Relaxed structures: Pm-3m KMgF3(110) on P63mc InN(11-20)

3 cells of KMgF3(110) on 2 of InN(11-20), with [1-10] along [0001]; the film is strained by +3.5% and +2.5% in the plane and −1.7% along its normal. The learned potential PET-MAD placed the film on the substrate, for up to three pairs of terminations. DFT then relaxed up to 6 Å on each side of the interface, with the rest of the substrate held and the rest of the film rigid, and the same atoms of each slab alone.

The interface (63 F, 52 In, 21 K, 21 Mg and 52 N atoms), relaxed in r2SCAN+rVV10:
209
Lattice="5.723 0 0 0 12.2644 0 0 0 56" pbc="T T F"
N 0.712 1.997 7.257
N 3.573 4.13 7.26
N 0.712 8.13 7.257
N 3.573 10.263 7.26
In 2.737 2.245 7.506
In 5.599 3.882 7.509
In 2.737 8.377 7.506
In 5.599 10.014 7.509
In 0.01 0.993 9.009
In 2.872 5.137 9.011
In 0.01 7.125 9.009
In 2.872 11.269 9.011
N 3.57 1.031 9.054
N 0.709 5.1 9.055
N 3.57 7.163 9.054
N 0.709 11.232 9.055
N 0.695 2.032 10.81
In 2.865 2.053 10.848
In 0.003 4.077 10.849
N 3.556 4.099 10.811
N 0.695 8.164 10.81
In 2.865 8.185 10.848
In 0.003 10.209 10.849
N 3.556 10.231 10.811
In 0.011 1.022 12.59
N 3.566 1.022 12.59
N 0.705 5.11 12.59
In 2.872 5.11 12.59
In 0.011 7.154 12.59
N 3.566 7.154 12.59
N 0.705 11.242 12.59
In 2.872 11.242 12.59
N 0.705 2.044 14.36
In 2.872 2.044 14.36
In 0.011 4.088 14.36
N 3.566 4.088 14.36
N 0.705 8.176 14.36
In 2.872 8.176 14.36
In 0.011 10.22 14.36
N 3.566 10.22 14.36
In 0.011 1.022 16.13
N 3.566 1.022 16.13
N 0.705 5.11 16.13
In 2.872 5.11 16.13
In 0.011 7.154 16.13
N 3.566 7.154 16.13
N 0.705 11.242 16.13
In 2.872 11.242 16.13
N 0.705 2.044 17.901
In 2.872 2.044 17.901
In 0.011 4.088 17.901
N 3.566 4.088 17.901
N 0.705 8.176 17.901
In 2.872 8.176 17.901
In 0.011 10.22 17.901
N 3.566 10.22 17.901
In 0.011 1.022 19.671
N 3.566 1.022 19.671
N 0.705 5.11 19.671
In 2.872 5.11 19.671
In 0.011 7.154 19.671
N 3.566 7.154 19.671
N 0.705 11.242 19.671
In 2.872 11.242 19.671
N 0.705 2.044 21.441
In 2.872 2.044 21.441
In 0.011 4.088 21.441
N 3.566 4.088 21.441
N 0.705 8.176 21.441
In 2.872 8.176 21.441
In 0.011 10.22 21.441
N 3.566 10.22 21.441
In 0.011 1.022 23.211
N 3.566 1.022 23.211
N 0.705 5.11 23.211
In 2.872 5.11 23.211
In 0.011 7.154 23.211
N 3.566 7.154 23.211
N 0.705 11.242 23.211
In 2.872 11.242 23.211
In 0.008 4.008 24.907
N 0.696 8.244 24.911
In 2.855 8.255 24.926
N 0.699 1.974 25.021
In 2.869 2 24.988
N 3.563 4.056 24.985
In 5.719 10.284 24.995
N 3.539 10.307 25.085
N 0.741 5.103 26.584
In 5.718 7.103 26.611
N 3.566 7.18 26.648
In 2.885 5.165 26.735
N 3.575 1.047 26.813
N 0.682 11.258 26.828
In 0.029 1.051 26.909
In 2.85 11.265 26.977
In 2.815 2.411 28.294
In 5.667 4.104 28.259
In 2.706 8.178 28.311
In 5.568 9.924 28.278
N 0.641 8.011 28.363
N 0.754 2.161 28.614
N 3.593 4.386 28.652
N 3.514 10.118 28.787
F 0.894 5.228 29.835
F 3.84 1.466 29.92
F 0.915 10.239 30.09
F 2.967 7.254 30.36
Mg 2.678 5.282 30.65
Mg 2.683 10.053 30.845
K 5.681 7.511 30.929
K 5.359 12.045 31.052
K 5.432 3.381 31.229
F 2.525 3.424 31.255
Mg 2.625 1.521 31.359
F 2.602 11.887 31.352
F 4.234 9.7 32.109
F 4.189 5.486 32.171
F 1.056 1.51 32.426
F 1.351 5.632 32.398
F 1.471 9.523 32.453
F 4.021 1.55 32.665
Mg 5.571 5.594 33.704
K 2.737 7.569 33.666
F 5.504 7.616 33.71
Mg 5.591 9.639 33.674
K 2.67 3.671 33.847
F 5.551 11.687 33.773
Mg 5.528 1.483 33.908
F 5.56 3.549 33.856
K 2.68 11.609 33.896
F 4.102 5.59 35.101
F 4.099 9.65 35.078
F 1.298 1.472 35.166
F 1.242 5.598 35.168
F 1.228 9.656 35.175
F 4.172 1.465 35.279
Mg 2.695 1.484 36.548
F 2.695 3.528 36.548
K 5.556 3.528 36.548
Mg 2.695 5.572 36.548
F 2.695 7.616 36.548
K 5.556 7.616 36.548
Mg 2.695 9.66 36.548
F 2.695 11.704 36.548
K 5.556 11.704 36.548
F 1.264 1.484 37.922
F 4.125 1.484 37.922
F 1.264 5.572 37.922
F 4.125 5.572 37.922
F 1.264 9.66 37.922
F 4.125 9.66 37.922
Mg 5.556 1.484 39.295
K 2.695 3.528 39.295
F 5.556 3.528 39.295
Mg 5.556 5.572 39.295
K 2.695 7.616 39.295
F 5.556 7.616 39.295
Mg 5.556 9.66 39.295
K 2.695 11.704 39.295
F 5.556 11.704 39.295
F 1.264 1.484 40.668
F 4.125 1.484 40.668
F 1.264 5.572 40.668
F 4.125 5.572 40.668
F 1.264 9.66 40.668
F 4.125 9.66 40.668
Mg 2.695 1.484 42.042
F 2.695 3.528 42.042
K 5.556 3.528 42.042
Mg 2.695 5.572 42.042
F 2.695 7.616 42.042
K 5.556 7.616 42.042
Mg 2.695 9.66 42.042
F 2.695 11.704 42.042
K 5.556 11.704 42.042
F 1.264 1.484 43.415
F 4.125 1.484 43.415
F 1.264 5.572 43.415
F 4.125 5.572 43.415
F 1.264 9.66 43.415
F 4.125 9.66 43.415
Mg 5.543 1.485 44.812
K 2.653 3.528 44.773
F 5.566 3.529 44.807
Mg 5.543 5.573 44.812
K 2.653 7.616 44.773
F 5.566 7.617 44.807
Mg 5.543 9.661 44.812
K 2.653 11.704 44.773
F 5.566 11.705 44.807
F 4.009 1.484 46.032
F 4.009 5.572 46.032
F 4.009 9.66 46.032
F 1.104 1.485 46.354
F 1.104 5.573 46.354
F 1.104 9.662 46.354
Mg 2.734 1.485 47.461
F 2.488 3.53 47.536
Mg 2.734 5.573 47.461
F 2.488 7.618 47.536
Mg 2.734 9.661 47.461
F 2.488 11.707 47.536
K 5.361 3.532 47.749
K 5.361 7.62 47.749
K 5.361 11.708 47.749
F 4.091 1.486 48.741
F 4.091 5.574 48.741
F 4.091 9.662 48.741

The strained slab of Pm-3m KMgF3(110) alone (63 F, 21 K and 21 Mg atoms), relaxed in r2SCAN+rVV10:
105
Lattice="5.723 0 0 0 12.2644 0 0 0 32" pbc="T T F"
F 4.298 1.483 6.573
F 1.207 5.564 6.574
F 1.21 9.667 6.57
K 5.608 3.527 7.525
K 5.69 7.617 7.538
K 5.61 11.704 7.515
Mg 2.912 1.483 7.824
F 2.731 3.522 7.783
Mg 2.588 5.571 7.826
F 2.865 7.615 7.754
Mg 2.589 9.66 7.825
F 2.731 11.709 7.782
F 1.224 1.483 8.902
F 4.253 5.531 8.906
F 4.253 9.7 8.905
F 4.089 1.483 9.305
F 1.375 5.624 9.294
F 1.374 9.606 9.292
Mg 5.616 1.483 10.477
K 2.726 3.526 10.515
F 5.606 3.528 10.474
Mg 5.554 5.572 10.474
K 2.708 7.615 10.527
F 5.493 7.615 10.478
Mg 5.554 9.659 10.473
K 2.725 11.704 10.514
F 5.606 11.702 10.476
F 1.355 1.483 11.802
F 4.079 5.554 11.804
F 4.08 9.676 11.804
F 4.22 1.483 11.939
F 1.213 5.585 11.934
F 1.214 9.645 11.933
Mg 2.709 1.482 13.252
F 2.709 3.526 13.252
K 5.571 3.526 13.252
Mg 2.709 5.571 13.252
F 2.709 7.614 13.252
K 5.571 7.614 13.252
Mg 2.709 9.659 13.252
F 2.709 11.703 13.252
K 5.571 11.703 13.252
F 1.279 1.482 14.625
F 4.14 1.482 14.625
F 1.279 5.571 14.625
F 4.14 5.571 14.625
F 1.279 9.659 14.625
F 4.14 9.659 14.625
Mg 5.571 1.482 15.999
K 2.709 3.526 15.999
F 5.571 3.526 15.999
Mg 5.571 5.571 15.999
K 2.709 7.614 15.999
F 5.571 7.614 15.999
Mg 5.571 9.659 15.999
K 2.709 11.703 15.999
F 5.571 11.703 15.999
F 1.279 1.482 17.372
F 4.14 1.482 17.372
F 1.279 5.571 17.372
F 4.14 5.571 17.372
F 1.279 9.659 17.372
F 4.14 9.659 17.372
Mg 2.709 1.482 18.745
F 2.709 3.526 18.745
K 5.571 3.526 18.745
Mg 2.709 5.571 18.745
F 2.709 7.614 18.745
K 5.571 7.614 18.745
Mg 2.709 9.659 18.745
F 2.709 11.703 18.745
K 5.571 11.703 18.745
F 1.279 1.482 20.119
F 4.14 1.482 20.119
F 1.279 5.571 20.119
F 4.14 5.571 20.119
F 1.279 9.659 20.119
F 4.14 9.659 20.119
Mg 5.558 1.484 21.515
K 2.668 3.526 21.477
F 5.581 3.527 21.511
Mg 5.558 5.572 21.515
K 2.668 7.614 21.477
F 5.581 7.615 21.511
Mg 5.558 9.66 21.515
K 2.668 11.702 21.477
F 5.581 11.703 21.511
F 4.024 1.482 22.736
F 4.024 5.571 22.736
F 4.024 9.659 22.736
F 1.119 1.484 23.058
F 1.119 5.572 23.058
F 1.119 9.66 23.058
Mg 2.749 1.483 24.165
F 2.503 3.529 24.239
Mg 2.749 5.571 24.165
F 2.503 7.617 24.239
Mg 2.749 9.659 24.165
F 2.503 11.705 24.239
K 5.376 3.53 24.452
K 5.376 7.618 24.452
K 5.376 11.706 24.452
F 4.106 1.485 25.445
F 4.106 5.573 25.445
F 4.106 9.661 25.445
